Relaxed structures: R-3 NaBiO3(0001) on Fd-3m MgAl2O4(111)

2 cells of NaBiO3(0001) on 2 of MgAl2O4(111), with [1-210] along [1-10]; the film is strained by +2.2% and +2.2% in the plane and −1.5% along its normal. The learned potential PET-MAD placed the film on the substrate, for up to three pairs of terminations. DFT then relaxed up to 6 Å on each side of the interface, with the rest of the substrate held and the rest of the film rigid, and the same atoms of each slab alone.

The interface (32 Al, 16 Bi, 16 Mg, 16 Na and 112 O atoms), relaxed in r2SCAN+rVV10:
192
Lattice="-2.8502 4.9368 0 -8.5507 -4.9368 0 0 0 51.84" pbc="T T F"
Al -5.713 3.282 6.679
Mg -5.799 -3.348 7.058
Mg -2.748 1.707 7.133
O -4.177 -2.411 7.479
O -2.879 -0.136 7.461
O -4.407 2.514 7.467
O -9.865 -2.407 7.804
O -7.181 -2.414 7.759
O -8.531 -0.075 7.762
O -5.688 0.008 7.795
O -2.866 4.926 7.788
Al -7.168 -0.848 8.629
Al -8.509 -3.26 8.659
Al -9.927 -0.804 8.659
Al -4.369 -0.79 8.766
Al -1.313 -0.759 8.792
Al -5.72 1.55 8.768
O -2.849 -1.643 9.554
O -8.523 -1.63 9.737
O -4.382 0.762 9.838
O -7.317 -4.224 9.886
O -5.647 -1.461 9.899
O -1.308 0.702 9.893
O -6.938 0.78 9.901
O -2.896 3.453 9.894
Mg -5.743 -3.316 10.467
Mg -2.808 1.669 10.517
Al -8.542 -4.932 11.069
Al -5.72 -0.011 11.089
Mg -8.552 -1.647 11.63
Mg -2.849 -1.645 11.582
O -8.551 -3.468 12.311
O -10.129 -0.734 12.311
O -6.972 -0.734 12.311
O -4.429 -0.734 12.311
O -1.272 -0.734 12.311
O -5.7 1.469 12.311
O -5.7 -3.291 12.436
O -2.85 1.646 12.436
Al -7.126 -4.114 13.412
Al -5.7 -1.646 13.412
Al -7.126 0.823 13.412
Al -4.275 0.823 13.412
Al -1.425 0.823 13.412
Al -2.85 3.291 13.412
O -5.7 0 14.388
O 0 0 14.388
O -6.972 -2.557 14.513
O -4.429 -2.557 14.513
O -8.551 0.177 14.513
O -2.85 0.177 14.513
O -4.122 2.38 14.513
O -1.578 2.38 14.513
Mg -8.551 -1.646 15.158
Mg -2.85 -1.646 15.158
Al -5.7 -3.291 15.739
Al -2.85 1.646 15.739
Mg -5.7 0 16.321
Mg 0 0 16.321
O -6.972 -4.026 16.966
O -5.701 -1.823 16.966
O -7.279 0.911 16.966
O -4.122 0.911 16.966
O -1.578 0.911 16.966
O -2.85 3.114 16.966
O -8.551 -1.646 17.091
O -2.85 -1.646 17.091
Al -7.126 -2.468 18.067
Al -4.275 -2.468 18.067
Al -8.551 0 18.067
Al -2.85 0 18.067
Al -4.275 2.468 18.067
Al -1.425 2.468 18.067
O -5.7 -3.291 19.043
O -2.85 1.646 19.043
O -8.551 -3.114 19.168
O -9.823 -0.911 19.168
O -7.279 -0.911 19.168
O -4.122 -0.911 19.168
O -1.578 -0.911 19.168
O -5.7 1.822 19.168
Mg -8.55 -4.933 19.821
Mg -5.703 0.002 19.851
Al -8.553 -1.659 20.393
Al -2.843 -1.641 20.385
Mg -5.717 -3.292 20.974
Mg -2.831 1.663 20.988
O -9.808 -2.365 21.607
O -7.265 -2.359 21.605
O -4.138 -2.381 21.637
O -8.529 -0.169 21.589
O -2.871 -0.172 21.599
O -4.436 2.555 21.615
O -5.701 0.031 21.835
O -0.013 0.01 21.751
Al -9.993 -0.813 22.706
Al -7.183 -0.848 22.694
Al -4.22 -0.827 22.713
Al -1.401 -0.798 22.745
Al -5.692 1.72 22.739
Al -8.555 -3.302 22.831
O -8.535 -1.629 23.68
O -2.844 -1.62 23.698
O -10.017 0.768 23.72
O -1.366 0.762 23.779
O -2.845 3.415 23.786
O -5.69 -1.476 23.855
O -7.001 0.756 23.948
O -4.419 0.764 23.929
Mg -5.743 -3.245 24.538
Mg -2.834 1.684 24.546
Al -5.706 -0.029 24.836
Na -9.644 -0.798 25.346
Na -1.67 -0.832 25.526
O -5.99 -3.39 26.575
O -5.516 -0.333 26.557
O -3.069 1.646 26.645
O -5.973 2.652 26.657
O -8.893 -2.22 26.858
O -2.73 4.49 26.883
Bi -7.75 -3.656 27.83
Bi -4.824 1.291 27.782
Bi -4.838 -2.097 27.887
Bi -1.987 2.928 28.162
O -4.176 -0.364 28.915
O -6.618 -2.283 28.996
O -6.555 1.433 29.01
O -9.857 -0.26 29.145
O -3.814 2.582 29.142
O -0.865 1.465 29.187
Na -7.673 -0.391 30.011
Na -2.037 -0.408 30.028
Na -7.71 -3.719 31.039
Na -4.867 1.24 31.025
O -8.718 -1.76 31.872
O -6.016 -0.621 31.879
O -8.39 1.132 31.891
O -2.689 1.132 31.891
O -5.868 3.177 31.872
O -3.166 4.316 31.879
Bi -4.852 -2.066 32.88
Bi -2.002 2.871 32.88
Bi -7.703 -0.42 33.238
Bi -2.002 -0.421 33.238
O -6.538 -1.866 34.239
O -9.539 -0.725 34.244
O -3.838 -0.725 34.244
O -7.016 1.321 34.226
O -1.315 1.321 34.226
O -3.687 3.071 34.239
Na -7.699 -3.715 35.163
Na -4.848 1.222 35.163
Na -4.854 -2.062 36.087
Na -2.004 2.875 36.087
O -8.39 -2.159 37.022
O -5.868 -0.115 37.004
O -8.867 1.025 37.011
O -3.166 1.025 37.011
O -5.54 2.777 37.022
O -3.018 4.822 37.004
Bi -7.702 -0.42 38.012
Bi -2.002 -0.42 38.012
Bi -7.703 -3.712 38.369
Bi -4.853 1.225 38.369
O -7.016 -1.971 39.358
O -9.388 -0.22 39.371
O -3.687 -0.22 39.371
O -6.689 0.921 39.375
O -0.988 0.921 39.375
O -4.165 2.966 39.358
Na -4.848 -2.07 40.295
Na -1.998 2.867 40.295
Na -7.693 -0.415 41.238
Na -1.993 -0.415 41.238
O -8.827 -2.27 42.203
O -5.527 -0.474 42.206
O -8.731 1.488 42.204
O -3.03 1.488 42.204
O -5.976 2.667 42.203
O -2.677 4.463 42.206
Bi -7.695 -3.709 43.297
Bi -4.844 1.228 43.297
Bi -4.844 -2.064 43.466
Bi -1.994 2.873 43.466
O -6.64 -2.315 44.541
O -9.862 -0.383 44.54
O -4.162 -0.383 44.54
O -6.578 1.443 44.542
O -0.877 1.443 44.542
O -3.79 2.621 44.541
Na -7.692 -0.417 45.175
Na -1.991 -0.417 45.175

The strained slab of R-3 NaBiO3(0001) alone (16 Bi, 16 Na and 48 O atoms), relaxed in r2SCAN+rVV10:
80
Lattice="-2.8502 4.9368 0 -8.5507 -4.9368 0 0 0 33.6" pbc="T T F"
Na -7.699 -0.413 7.247
Na -1.998 -0.412 7.246
O -8.815 -2.273 7.891
O -5.531 -0.449 7.89
O -8.752 1.484 7.89
O -3.052 1.483 7.889
O -5.964 2.664 7.89
O -2.68 4.488 7.89
Bi -7.699 -3.704 8.962
Bi -4.849 1.233 8.962
Bi -4.849 -2.058 9.132
Bi -1.999 2.878 9.133
O -6.659 -2.315 10.224
O -9.865 -0.362 10.223
O -4.165 -0.362 10.223
O -6.572 1.438 10.224
O -0.872 1.438 10.224
O -3.809 2.621 10.225
Na -7.7 -0.414 11.177
Na -2 -0.415 11.177
Na -7.698 -3.709 12.144
Na -4.847 1.228 12.145
O -8.705 -1.763 13.042
O -6.003 -0.624 13.049
O -5.855 3.174 13.042
O -3.153 4.313 13.049
O -8.377 1.129 13.06
O -2.676 1.129 13.06
Bi -4.839 -2.069 14.05
Bi -1.988 2.868 14.05
Bi -7.69 -0.423 14.407
Bi -1.989 -0.423 14.407
O -6.524 -1.868 15.409
O -9.526 -0.727 15.413
O -3.825 -0.727 15.413
O -7.002 1.318 15.396
O -1.302 1.318 15.396
O -3.674 3.068 15.409
Na -7.685 -3.718 16.333
Na -4.835 1.219 16.333
Na -4.841 -2.064 17.256
Na -1.991 2.872 17.256
O -8.377 -2.162 18.192
O -5.854 -0.117 18.173
O -8.854 1.022 18.18
O -3.153 1.022 18.18
O -5.526 2.775 18.192
O -3.004 4.819 18.173
Bi -7.689 -0.423 19.181
Bi -1.988 -0.423 19.181
Bi -7.69 -3.714 19.538
Bi -4.839 1.222 19.538
O -7.002 -1.973 20.527
O -9.375 -0.223 20.54
O -3.674 -0.223 20.54
O -6.675 0.918 20.545
O -0.975 0.918 20.545
O -4.152 2.963 20.527
Na -4.835 -2.072 21.464
Na -1.985 2.865 21.464
Na -7.68 -0.418 22.407
Na -1.98 -0.418 22.407
O -8.813 -2.273 23.373
O -5.514 -0.477 23.375
O -8.718 1.485 23.374
O -3.017 1.485 23.374
O -5.963 2.664 23.373
O -2.664 4.46 23.375
Bi -7.681 -3.712 24.466
Bi -4.831 1.225 24.466
Bi -4.831 -2.067 24.635
Bi -1.981 2.87 24.635
O -6.627 -2.318 25.711
O -9.849 -0.386 25.709
O -4.148 -0.386 25.709
O -6.565 1.441 25.711
O -0.864 1.441 25.711
O -3.777 2.619 25.711
Na -7.678 -0.42 26.344
Na -1.978 -0.42 26.344
